Relaxed structures from a DFT study of Mo on Si's site in SiC (P63mc)

They can include metastable forms and reference structures, such as a clean host or a free molecule. Learned potentials proposed many of the starting structures, and made any amorphous part.

A periodic cell (C80MoSi79, net moment 2 μB), relaxed in HSE06:
160
Lattice="-6.1558 10.6622 0 7.6948 -2.6655 -10.0772 -12.3116 -5.3311 0" pbc="T T T"
Si -6.153 -5.316 -10.076
Si -0.042 -5.33 -10.076
Si 1.519 -2.635 -10.075
Si 4.641 -2.63 -10.074
Si -4.636 2.628 -10.076
Si -1.521 2.633 -10.075
Si 0.044 5.335 -10.074
C -6.156 -5.327 -8.186
C -3.082 -5.331 -8.187
C -7.695 -2.667 -8.186
C -4.617 -2.664 -8.188
C -1.539 -2.666 -8.189
C 1.538 -2.662 -8.187
C 4.62 -2.661 -8.187
C -9.23 -0.001 -8.188
C -6.156 -0.004 -8.186
C -3.078 0 -8.188
C 0.002 0.001 -8.188
C 3.077 0 -8.19
C -10.772 2.665 -8.189
C -7.696 2.664 -8.191
C -4.62 2.662 -8.189
C -1.535 2.663 -8.187
C 1.539 2.666 -8.189
C -6.161 5.33 -8.189
C 0.006 5.331 -8.186
C -3.077 5.331 -8.106
Si -4.619 -6.22 -7.558
Si -6.154 -3.552 -7.554
Si -3.08 -3.553 -7.556
Si 0.001 -3.555 -7.56
Si -7.695 -0.89 -7.556
Si -4.616 -0.89 -7.556
Si -1.537 -0.888 -7.559
Si 1.538 -0.887 -7.555
Si 4.616 -0.886 -7.557
Si -9.234 1.776 -7.558
Si -6.158 1.775 -7.559
Si -3.078 1.779 -7.56
Si 0.002 1.776 -7.555
Si 3.077 1.776 -7.559
Si -7.698 4.441 -7.559
Si 1.543 4.442 -7.555
Si 0.001 7.108 -7.557
Si -4.624 4.438 -7.547
Si -1.531 4.44 -7.545
Si -3.077 7.116 -7.546
C -7.698 -6.219 -5.665
C -9.237 -3.556 -5.667
C -6.154 -3.552 -5.656
C -3.079 -3.553 -5.658
C -10.77 -0.889 -5.661
C -7.695 -0.889 -5.663
C -4.616 -0.89 -5.658
C -1.538 -0.888 -5.666
C 1.538 -0.888 -5.661
C -12.312 1.777 -5.662
C -9.234 1.777 -5.663
C -6.157 1.778 -5.667
C -3.078 1.782 -5.667
C 0 1.776 -5.661
C -10.774 4.442 -5.665
C -7.694 4.441 -5.667
C -4.624 4.438 -5.652
C -1.53 4.44 -5.651
C -6.152 7.106 -5.667
C -3.077 7.116 -5.652
Si -6.16 -5.335 -5.046
Si -7.701 -2.668 -5.046
Si -4.616 -2.665 -5.025
Si -1.532 -2.667 -5.047
Si -12.308 0 -5.035
Si -9.233 0 -5.038
Si -6.157 0.004 -5.047
Si -3.075 0.007 -5.047
Si 0 0 -5.038
Si 3.076 -0.001 -5.039
Si -13.85 2.667 -5.037
Si -10.773 2.665 -5.039
Si -7.694 2.666 -5.042
Si -4.619 2.665 -5.037
Si -1.537 2.666 -5.036
Si 1.538 2.665 -5.039
Si -9.231 5.327 -5.047
Si -6.157 5.33 -5.037
Si -3.077 5.331 -5.043
Si -4.616 7.998 -5.037
C -9.235 -5.333 -3.15
C -10.778 -2.666 -3.151
C -7.709 -2.67 -3.163
C -6.158 0.012 -3.164
C -3.074 0.014 -3.164
C -7.693 2.666 -3.154
C -12.321 5.322 -3.163
C -9.224 5.324 -3.164
C -3.078 5.33 -3.151
C -7.681 7.993 -3.164
C -4.616 -2.665 -3.106
C -12.31 0.002 -3.147
C -9.234 0 -3.149
C 0 0 -3.149
C -13.85 2.662 -3.15
C -10.771 2.665 -3.149
C -4.617 2.665 -3.149
C -1.539 2.668 -3.149
C -6.156 5.332 -3.149
C -4.614 7.996 -3.149
Si -10.773 -4.442 -2.519
Si -7.696 -4.444 -2.523
Si -12.314 -1.774 -2.518
Si -9.243 -1.778 -2.52
Si -6.192 -1.757 -2.541
Si -3.04 -1.755 -2.54
Si -13.852 0.886 -2.519
Si -10.773 0.889 -2.517
Si -7.696 0.894 -2.521
Si -4.616 0.889 -2.523
Si -1.535 0.896 -2.519
Si -12.315 3.547 -2.519
Si -15.387 3.552 -2.519
Si -9.23 3.55 -2.521
Si -6.155 3.554 -2.52
Si -3.079 3.555 -2.52
Si -10.773 6.178 -2.54
Si -7.694 6.22 -2.523
Si -4.615 6.219 -2.52
Si -6.147 8.885 -2.519
C -6.296 -1.699 -0.675
C -10.774 6.059 -0.675
C -9.09 8.968 -0.675
C -10.771 -4.44 -0.624
C -12.317 -1.769 -0.624
C -9.265 -1.776 -0.626
C -13.856 0.88 -0.624
C -10.775 0.889 -0.623
C -7.707 0.907 -0.626
C -4.616 0.888 -0.626
C -1.522 0.916 -0.624
C -12.324 3.526 -0.625
C -9.223 3.535 -0.626
C -15.381 3.552 -0.624
C -6.155 3.555 -0.625
C -3.081 3.554 -0.624
C -13.852 6.218 -0.627
C -7.693 6.221 -0.626
C -4.614 6.219 -0.624
C -6.123 8.887 -0.625
Mo -10.771 7.997 -0.096
Si -12.306 -5.328 -0.001
Si -10.788 -2.664 0.001
Si -12.313 0.003 0
Si -9.239 0.002 -0.001
Si -16.912 2.664 0
Si -13.854 2.651 0.001
Si -10.772 2.662 -0.001
Si -7.693 2.667 0.001
Si -4.618 2.667 -0.002
Si -15.391 5.329 -0.003
Si -6.152 5.331 -0.002
Si -3.08 5.327 0.001

A periodic cell (C80MoSi79, charge +2), relaxed in HSE06:
160
Lattice="-6.1558 10.6622 0 7.6948 -2.6655 -10.0772 -12.3116 -5.3311 0" pbc="T T T"
C -6.158 -5.331 -8.189
C -3.084 -5.334 -8.189
C -7.695 -2.663 -8.191
C -4.626 -2.663 -8.191
C 4.625 -2.663 -8.191
C -1.588 -2.638 -8.207
C 1.587 -2.637 -8.206
C -9.233 -0.001 -8.19
C -6.156 0 -8.189
C -3.084 0.004 -8.192
C 0 0.006 -8.189
C 3.084 0.006 -8.191
C -10.772 2.664 -8.19
C -7.696 2.657 -8.192
C -4.617 2.659 -8.192
C -1.539 2.666 -8.19
C 1.54 2.668 -8.19
C -6.156 5.275 -8.206
C -3.072 5.329 -8.188
C 0.002 5.331 -8.19
Si -4.631 -6.228 -7.555
Si -6.167 -3.556 -7.556
Mo 0 -3.554 -7.555
Si -7.696 -0.887 -7.558
Si -4.624 -0.886 -7.554
Si 4.621 -0.885 -7.553
Si -9.241 1.768 -7.556
Si -6.157 1.77 -7.554
Si -3.073 1.78 -7.554
Si 0.003 1.792 -7.555
Si 3.08 1.789 -7.556
Si -1.524 4.438 -7.555
Si 1.541 4.444 -7.557
Si 0.01 7.104 -7.555
Si -3.134 -3.576 -7.542
Si -1.547 -0.832 -7.542
Si 1.548 -0.83 -7.541
Si -7.742 4.406 -7.542
Si -4.572 4.408 -7.542
Si -3.023 7.088 -7.541
C -7.694 -6.219 -5.662
C -9.234 -3.551 -5.664
C -6.159 -3.555 -5.663
C -3.086 -3.556 -5.659
C -10.774 -0.889 -5.664
C -7.695 -0.888 -5.663
C -4.617 -0.888 -5.662
C -1.541 -0.881 -5.659
C 1.542 -0.88 -5.659
C -12.309 1.776 -5.663
C -9.236 1.775 -5.664
C -6.156 1.777 -5.662
C -3.077 1.778 -5.663
C 0 1.778 -5.663
C -10.774 4.442 -5.663
C -7.7 4.437 -5.66
C -4.612 4.438 -5.659
C -1.538 4.443 -5.663
C -3.069 7.107 -5.659
C -6.156 7.108 -5.627
Si -9.222 -5.319 -5.034
Si -6.156 -5.33 -5.038
Si -7.697 -2.663 -5.042
Si -4.632 -2.661 -5.035
Si -1.594 -2.634 -5.016
Si -12.309 0 -5.038
Si -9.236 -0.003 -5.043
Si -6.159 -0.001 -5.041
Si -3.089 0.008 -5.033
Si 0 0.012 -5.027
Si -13.834 2.671 -5.032
Si -10.772 2.664 -5.038
Si -7.699 2.65 -5.035
Si -4.616 2.653 -5.033
Si -1.537 2.667 -5.035
Si 1.539 2.668 -5.04
Si -9.244 5.325 -5.028
Si -6.156 5.268 -5.016
Si -3.067 5.326 -5.027
Si -4.561 8.029 -5.016
C -10.775 -2.666 -3.151
C -7.696 -2.666 -3.151
C -12.313 0 -3.15
C -9.236 0 -3.151
C -6.155 0.001 -3.15
C -9.234 -5.331 -3.149
C -4.617 -2.666 -3.15
C -3.077 0.001 -3.148
C 0 0.001 -3.148
C -13.849 2.666 -3.148
C -10.773 2.667 -3.15
C -7.696 2.667 -3.15
C -4.616 2.666 -3.148
C -1.539 2.666 -3.149
C -12.311 5.331 -3.15
C -9.235 5.331 -3.147
C -6.156 5.331 -3.148
C -3.077 5.331 -3.148
C -7.695 7.997 -3.148
C -4.617 7.997 -3.148
Si -10.772 -4.44 -2.519
Si -7.694 -4.445 -2.529
Si -12.313 -1.776 -2.521
Si -9.239 -1.779 -2.536
Si -6.155 -1.778 -2.534
Si -3.085 -1.773 -2.515
Si -13.848 0.889 -2.517
Si -10.777 0.89 -2.53
Si -7.697 0.89 -2.534
Si -4.615 0.89 -2.526
Si -1.539 0.892 -2.517
Si -6.156 3.547 -2.515
Si -15.381 3.558 -2.515
Si -12.311 3.554 -2.519
Si -9.236 3.553 -2.519
Si -3.075 3.554 -2.517
Si -10.775 6.219 -2.519
Si -7.7 6.217 -2.515
Si -4.612 6.217 -2.515
Si -6.155 8.891 -2.515
C -10.773 -4.443 -0.624
C -12.313 -1.777 -0.624
C -9.238 -1.779 -0.631
C -6.153 -1.779 -0.63
C -13.851 0.889 -0.624
C -10.779 0.892 -0.628
C -7.695 0.892 -0.63
C -4.611 0.892 -0.626
C -1.538 0.889 -0.624
C -15.39 3.553 -0.624
C -12.313 3.554 -0.624
C -9.234 3.554 -0.624
C -6.156 3.555 -0.623
C -3.077 3.555 -0.624
C -13.851 6.213 -0.627
C -10.773 6.22 -0.624
C -7.694 6.22 -0.626
C -4.617 6.22 -0.626
C -9.233 8.885 -0.623
C -6.156 8.885 -0.626
Si -7.696 -2.673 -0.065
Si -9.241 0.003 -0.065
Si -6.15 0.004 -0.064
Si -10.782 -2.67 -0.008
Si -12.319 -0.002 -0.006
Si -3.071 -0.001 -0.005
Si -0.001 -0.001 -0.002
Si -13.851 2.665 -0.001
Si -10.774 2.671 -0.007
Si -7.695 2.675 -0.007
Si -4.614 2.673 -0.005
Si -1.541 2.666 -0.002
Si -15.395 5.327 -0.006
Si -12.308 5.327 -0.006
Si -9.232 5.332 -0.002
Si -6.155 5.335 -0.001
Si -3.078 5.332 -0.002
Si -10.765 7.992 -0.007
Si -7.691 7.996 -0.001
Si -4.617 7.996 -0.001

A periodic cell (C80MoSi79, charge -1, net moment 3 μB), relaxed in HSE06:
160
Lattice="-6.1558 10.6622 0 7.6948 -2.6655 -10.0772 -12.3116 -5.3311 0" pbc="T T T"
Si -7.695 -2.663 -10.072
Si 4.616 -2.669 -10.069
Si 3.075 0.002 -10.069
Si -10.772 2.665 -10.072
Si -1.54 2.666 -10.055
C -6.155 -5.332 -8.19
C -3.075 -5.33 -8.187
C -7.689 -2.662 -8.185
C -4.616 -2.667 -8.188
C -1.539 -2.666 -8.19
C 1.536 -2.667 -8.192
C 4.615 -2.668 -8.181
C -9.229 0.004 -8.192
C -6.155 0.001 -8.188
C -3.081 -0.013 -8.201
C 0.002 -0.013 -8.205
C 3.076 0 -8.181
C -10.769 2.669 -8.186
C -7.698 2.668 -8.192
C -4.631 2.67 -8.203
C 1.555 2.672 -8.206
C -6.157 5.332 -8.191
C -3.089 5.339 -8.205
C 0.013 5.342 -8.206
C -1.541 2.665 -8.143
Si -4.615 -6.216 -7.557
Si -6.153 -3.557 -7.557
Si -3.077 -3.554 -7.557
Si -0.001 -3.554 -7.557
Si -7.693 -0.887 -7.555
Si -4.618 -0.895 -7.553
Si -1.54 -0.887 -7.56
Si 1.538 -0.893 -7.555
Si 4.618 -0.889 -7.555
Si -9.235 1.779 -7.555
Si -6.163 1.779 -7.554
Si -3.117 1.756 -7.557
Si 0.039 1.758 -7.573
Si -7.695 4.443 -7.557
Si -4.618 4.442 -7.56
Si 1.543 4.445 -7.562
Si -1.537 4.486 -7.573
Si -3.083 7.11 -7.555
Si 3.085 1.781 -7.549
Si 0.006 7.113 -7.548
C -7.693 -6.221 -5.661
C -6.149 -3.565 -5.662
C -3.073 -3.554 -5.662
C -9.199 -3.548 -5.658
C -10.762 -0.881 -5.674
C -7.693 -0.888 -5.662
C -4.635 -0.925 -5.661
C -1.542 -0.89 -5.664
C 1.55 -0.909 -5.663
C -3.255 1.677 -5.715
C 0.17 1.688 -5.729
C -12.292 1.804 -5.657
C -9.243 1.782 -5.662
C -6.198 1.78 -5.661
C -7.697 4.445 -5.661
C -4.623 4.441 -5.665
C -10.765 4.454 -5.661
C -1.533 4.633 -5.729
C -6.157 7.107 -5.662
C -3.092 7.127 -5.662
Mo -1.521 2.675 -5.104
Si -9.231 -5.326 -5.043
Si -6.156 -5.335 -5.04
Si -10.761 -2.659 -5.038
Si -7.68 -2.667 -5.041
Si -4.62 -2.682 -5.038
Si -1.538 -2.663 -5.039
Si -12.302 0.006 -5.038
Si -9.234 0.002 -5.045
Si -6.158 -0.001 -5.043
Si -3.105 -0.023 -5.039
Si 0.018 -0.021 -5.044
Si -10.771 2.68 -5.038
Si -7.714 2.668 -5.037
Si -4.651 2.654 -5.039
Si -9.231 5.336 -5.039
Si -6.156 5.33 -5.039
Si -3.089 5.355 -5.044
Si -4.617 7.997 -5.038
Si -1.536 7.995 -5.042
C -9.236 -5.332 -3.152
C -7.691 -2.664 -3.151
C -9.235 -0.001 -3.153
C -6.157 0 -3.152
C -0.003 -0.001 -3.15
C -13.853 2.664 -3.151
C -10.765 -2.668 -3.147
C -4.618 -2.673 -3.147
C -12.311 0.008 -3.148
C -3.087 -0.01 -3.146
C -10.771 2.67 -3.146
C -7.703 2.667 -3.146
C -4.631 2.663 -3.147
C -12.313 5.329 -3.148
C -9.233 5.333 -3.148
C -6.158 5.331 -3.148
C -3.081 5.329 -3.15
C -7.695 7.996 -3.148
C -4.619 7.996 -3.15
C -1.556 2.655 -3.026
Si -10.776 -4.439 -2.522
Si -7.698 -4.441 -2.524
Si -12.319 -1.782 -2.539
Si -9.234 -1.78 -2.521
Si -6.156 -1.777 -2.523
Si -3.081 -1.779 -2.519
Si -13.85 0.884 -2.521
Si -10.776 0.888 -2.521
Si -7.697 0.887 -2.524
Si -4.617 0.889 -2.518
Si -1.55 0.882 -2.502
Si -3.089 3.547 -2.503
Si -15.39 3.554 -2.524
Si -12.315 3.55 -2.521
Si -9.237 3.557 -2.514
Si -6.16 3.552 -2.519
Si -10.773 6.216 -2.515
Si -7.696 6.22 -2.516
Si -4.615 6.22 -2.521
Si -6.154 8.887 -2.521
C -10.775 -4.441 -0.625
C -12.301 -1.771 -0.619
C -9.231 -1.776 -0.625
C -6.158 -1.775 -0.63
C -13.85 0.887 -0.623
C -10.77 0.888 -0.627
C -7.695 0.886 -0.631
C -4.616 0.889 -0.62
C -1.54 0.874 -0.605
C -15.387 3.556 -0.627
C -12.313 3.553 -0.626
C -9.235 3.558 -0.617
C -6.159 3.555 -0.624
C -3.09 3.561 -0.605
C -13.854 6.222 -0.63
C -10.773 6.217 -0.618
C -7.697 6.219 -0.618
C -4.614 6.224 -0.628
C -9.235 8.882 -0.624
C -6.151 8.887 -0.628
Si -10.774 -2.661 -0.001
Si -7.696 -2.664 -0.003
Si -12.308 -0.004 -0.001
Si -9.233 0 -0.002
Si -6.156 0 -0.003
Si -16.926 2.668 -0.003
Si -13.85 2.664 0
Si -10.774 2.66 -0.004
Si -7.695 2.661 -0.007
Si -1.536 2.667 -0.01
Si -15.393 5.334 -0.003
Si -12.319 5.332 -0.005
Si -6.149 5.334 -0.006
Si -10.778 7.999 -0.007
Si -7.689 8.001 -0.006

A periodic cell (C80MoSi79, charge +2), relaxed in HSE06:
160
Lattice="-6.1558 10.6622 0 7.6948 -2.6655 -10.0772 -12.3116 -5.3311 0" pbc="T T T"
Si -4.612 -7.993 -10.075
Si -0.061 -5.354 -10.062
Si -1.547 -2.663 -10.076
Si 1.53 -2.604 -10.062
Si 4.628 -2.601 -10.063
Si -3.079 -0.008 -10.076
Si 0.005 0.003 -10.075
Si -4.667 2.624 -10.063
Si -1.49 2.627 -10.062
Si 1.555 2.66 -10.076
Si 0.061 5.309 -10.062
C -6.155 -5.328 -8.189
C -3.081 -5.331 -8.189
C -7.693 -2.666 -8.189
C -4.616 -2.665 -8.189
C -1.54 -2.665 -8.189
C 1.536 -2.66 -8.188
C 4.621 -2.659 -8.188
C -9.231 0 -8.189
C -6.156 -0.003 -8.189
C -3.078 -0.001 -8.19
C 0 0 -8.189
C 3.079 0.002 -8.189
C -10.772 2.666 -8.19
C -7.697 2.664 -8.189
C -4.62 2.659 -8.188
C -1.535 2.66 -8.188
C 1.541 2.665 -8.189
C -6.163 5.331 -8.188
C -3.078 5.331 -8.183
C 0.008 5.332 -8.188
Si -4.618 -6.219 -7.558
Si -6.155 -3.551 -7.56
Si -3.081 -3.554 -7.56
Si -0.008 -3.549 -7.554
Si -7.694 -0.891 -7.558
Si -4.618 -0.891 -7.56
Si -1.539 -0.888 -7.558
Si 1.539 -0.875 -7.55
Si 4.62 -0.873 -7.552
Si -9.235 1.775 -7.556
Si -6.168 1.767 -7.553
Si -3.078 1.768 -7.555
Si 0.012 1.77 -7.55
Si 3.082 1.779 -7.556
Si -7.71 4.437 -7.553
Si 1.555 4.438 -7.551
Si 0.009 7.113 -7.553
Si -4.661 4.417 -7.545
Si -1.494 4.418 -7.544
Si -3.077 7.159 -7.545
C -7.696 -6.219 -5.662
C -9.235 -3.555 -5.663
C -6.156 -3.554 -5.661
C -3.077 -3.554 -5.662
C -10.771 -0.889 -5.662
C -7.695 -0.888 -5.663
C -4.616 -0.888 -5.662
C -1.538 -0.888 -5.664
C 1.539 -0.888 -5.662
C -12.311 1.777 -5.665
C -9.234 1.777 -5.663
C -6.156 1.778 -5.663
C -3.077 1.779 -5.665
C 0.001 1.777 -5.662
C -10.773 4.442 -5.663
C -7.694 4.442 -5.663
C -4.616 4.443 -5.667
C -1.538 4.443 -5.667
C -6.154 7.108 -5.665
C -3.077 7.108 -5.667
Si -4.617 -2.665 -5.057
Si -6.157 -5.333 -5.049
Si -7.699 -2.666 -5.049
Si -1.537 -2.665 -5.05
Si -12.305 0.003 -5.038
Si -9.233 0.001 -5.04
Si -6.158 0.001 -5.049
Si -3.076 0.002 -5.05
Si 0.001 0.001 -5.039
Si 3.077 0.002 -5.039
Si -13.845 2.667 -5.039
Si -10.771 2.665 -5.041
Si -7.697 2.664 -5.04
Si -4.617 2.661 -5.04
Si -1.537 2.662 -5.039
Si 1.54 2.666 -5.038
Si -9.233 5.328 -5.05
Si -6.159 5.333 -5.04
Si -3.077 5.331 -5.04
Si -4.62 8 -5.039
C -9.235 -5.332 -3.151
C -10.774 -2.666 -3.151
C -7.701 -2.668 -3.152
C -12.312 0 -3.153
C -6.156 0.007 -3.152
C -3.076 0.008 -3.153
C -13.852 2.664 -3.153
C -10.773 2.665 -3.151
C -7.694 2.666 -3.152
C -4.616 2.668 -3.154
C -1.539 2.668 -3.153
C -12.317 5.327 -3.152
C -9.228 5.327 -3.152
C -6.153 5.331 -3.154
C -3.078 5.331 -3.157
C -7.687 7.994 -3.153
C -4.614 7.995 -3.153
C -4.616 -2.665 -3.135
C -9.234 0 -3.15
C 0.001 0 -3.15
Si -6.177 -1.765 -2.576
Si -3.056 -1.764 -2.576
Si -10.773 6.196 -2.576
Si -10.772 -4.441 -2.521
Si -7.702 -4.446 -2.526
Si -12.311 -1.775 -2.522
Si -9.243 -1.774 -2.524
Si -13.85 0.887 -2.522
Si -10.775 0.887 -2.521
Si -7.702 0.893 -2.525
Si -4.616 0.897 -2.527
Si -1.531 0.896 -2.525
Si -12.314 3.544 -2.525
Si -9.233 3.546 -2.525
Si -15.388 3.553 -2.522
Si -6.155 3.554 -2.523
Si -3.076 3.556 -2.522
Si -7.687 6.216 -2.527
Si -4.613 6.22 -2.522
Si -6.146 8.888 -2.525
C -10.774 -4.442 -0.626
C -12.312 -1.774 -0.627
C -9.246 -1.774 -0.627
C -6.221 -1.74 -0.643
C -13.85 0.886 -0.628
C -10.774 0.888 -0.626
C -7.703 0.894 -0.628
C -4.616 0.896 -0.628
C -1.53 0.898 -0.628
C -12.315 3.542 -0.628
C -9.233 3.544 -0.628
C -15.387 3.552 -0.627
C -6.156 3.554 -0.627
C -3.076 3.557 -0.627
C -10.773 6.144 -0.643
C -13.857 6.216 -0.627
C -7.688 6.216 -0.629
C -4.613 6.219 -0.627
C -9.167 8.924 -0.644
C -6.143 8.888 -0.628
Mo -10.772 7.997 -0.058
Si -13.848 -2.652 0.001
Si -10.785 -2.667 0.001
Si -15.386 0.001 -0.001
Si -12.313 0.001 -0.001
Si -16.917 2.661 0.001
Si -13.858 2.655 0
Si -4.613 2.682 0.001
Si -15.404 5.322 0.001

A periodic cell (C80MoSi79, charge +1, net moment 1 μB), relaxed in HSE06:
160
Lattice="-6.1558 10.6622 0 7.6948 -2.6655 -10.0772 -12.3116 -5.3311 0" pbc="T T T"
Si -4.612 -7.993 -10.076
Si -6.153 -5.316 -10.076
Si -0.055 -5.344 -10.071
Si 1.527 -2.632 -10.072
Si 4.635 -2.61 -10.066
Si -4.655 2.624 -10.071
Si -1.514 2.639 -10.071
Si 0.058 5.319 -10.066
C -6.155 -5.326 -8.187
C -3.08 -5.331 -8.188
C -7.694 -2.666 -8.188
C -4.616 -2.664 -8.189
C -1.54 -2.666 -8.19
C 1.536 -2.663 -8.191
C 4.621 -2.655 -8.185
C -9.229 -0.001 -8.189
C -6.155 -0.002 -8.188
C -3.078 0 -8.19
C 0 0 -8.19
C 3.077 0.001 -8.191
C -10.772 2.666 -8.189
C -7.696 2.664 -8.191
C -4.618 2.663 -8.19
C -1.537 2.662 -8.19
C 1.54 2.665 -8.19
C -6.159 5.331 -8.19
C 0.012 5.33 -8.185
C -3.054 5.345 -8.143
Si -4.618 -6.219 -7.558
Si -6.154 -3.55 -7.557
Si -3.08 -3.553 -7.559
Si -0.004 -3.552 -7.558
Si -7.693 -0.89 -7.558
Si -4.616 -0.89 -7.558
Si -1.539 -0.888 -7.559
Si 1.538 -0.882 -7.555
Si 4.619 -0.877 -7.554
Si -9.234 1.775 -7.557
Si -6.162 1.773 -7.557
Si -3.077 1.773 -7.558
Si 0.006 1.773 -7.555
Si 3.079 1.777 -7.559
Si -7.701 4.439 -7.557
Si -4.633 4.433 -7.556
Si 1.551 4.44 -7.552
Si 0.006 7.111 -7.554
Si -1.509 4.428 -7.541
Si -3.077 7.141 -7.542
C -7.697 -6.218 -5.664
C -9.237 -3.556 -5.666
C -6.155 -3.552 -5.659
C -3.077 -3.553 -5.661
C -10.769 -0.889 -5.661
C -7.694 -0.888 -5.664
C -4.615 -0.888 -5.66
C -1.538 -0.888 -5.664
C 1.538 -0.888 -5.663
C -12.311 1.777 -5.663
C -9.233 1.777 -5.663
C -6.155 1.78 -5.667
C -3.076 1.779 -5.665
C 0 1.776 -5.663
C -10.773 4.442 -5.665
C -7.692 4.441 -5.667
C -4.614 4.444 -5.667
C -1.531 4.441 -5.656
C -6.153 7.108 -5.665
C -3.076 7.115 -5.657
Si -6.157 0.004 -5.05
Si -9.231 5.328 -5.05
Si -6.159 -5.334 -5.048
Si -7.701 -2.667 -5.049
Si -4.616 -2.664 -5.042
Si -1.536 -2.665 -5.047
Si -12.305 0.001 -5.035
Si -9.232 0 -5.04
Si -3.075 0.003 -5.046
Si 0 0 -5.039
Si 3.076 0.001 -5.04
Si -13.847 2.669 -5.037
Si -10.772 2.665 -5.041
Si -7.695 2.665 -5.042
Si -4.616 2.665 -5.042
Si -1.536 2.664 -5.037
Si 1.539 2.665 -5.04
Si -6.156 5.332 -5.042
Si -3.074 5.333 -5.041
Si -4.618 8 -5.037
C -9.236 -5.333 -3.151
C -10.777 -2.667 -3.152
C -7.707 -2.67 -3.161
C -9.234 0 -3.15
C -6.157 0.01 -3.162
C -3.076 0.007 -3.153
C -13.852 2.663 -3.151
C -10.773 2.665 -3.151
C -7.694 2.666 -3.154
C -4.617 2.667 -3.154
C -1.539 2.667 -3.151
C -12.321 5.323 -3.16
C -9.225 5.325 -3.162
C -6.154 5.331 -3.154
C -3.078 5.33 -3.154
C -7.688 7.995 -3.153
C -4.615 7.996 -3.151
C -4.617 -2.666 -3.122
C -12.311 0.001 -3.149
C 0 0 -3.15
Si -6.187 -1.761 -2.562
Si -3.054 -1.763 -2.55
Si -10.774 6.185 -2.562
Si -10.774 -4.442 -2.52
Si -7.7 -4.446 -2.525
Si -12.313 -1.775 -2.52
Si -9.244 -1.777 -2.524
Si -13.851 0.886 -2.52
Si -10.774 0.888 -2.52
Si -7.699 0.892 -2.525
Si -4.618 0.893 -2.526
Si -1.533 0.896 -2.52
Si -12.315 3.545 -2.523
Si -9.233 3.549 -2.526
Si -15.388 3.552 -2.521
Si -6.156 3.554 -2.523
Si -3.078 3.555 -2.521
Si -7.691 6.217 -2.526
Si -4.615 6.219 -2.521
Si -6.147 8.887 -2.52
C -6.262 -1.741 -0.672
C -10.794 6.11 -0.671
C -10.774 -4.441 -0.625
C -12.315 -1.771 -0.626
C -9.259 -1.776 -0.628
C -13.854 0.882 -0.626
C -10.774 0.889 -0.625
C -7.703 0.894 -0.629
C -4.619 0.89 -0.629
C -1.525 0.909 -0.624
C -12.322 3.532 -0.627
C -9.232 3.545 -0.629
C -15.385 3.551 -0.626
C -6.157 3.553 -0.627
C -3.081 3.554 -0.626
C -13.86 6.214 -0.627
C -7.694 6.218 -0.629
C -4.616 6.218 -0.626
C -9.123 8.949 -0.636
C -6.131 8.888 -0.625
Mo -10.763 8.002 -0.073
Si -10.788 -2.666 0
Si -12.313 0.002 -0.001
Si -9.241 0 -0.001
Si -16.914 2.662 0.001
Si -13.857 2.652 0
Si -10.775 2.66 -0.001
Si -7.693 2.667 0
Si -4.618 2.673 -0.001
Si -15.4 5.324 -0.002
Si -6.148 5.327 -0.001
Si -3.079 5.328 0
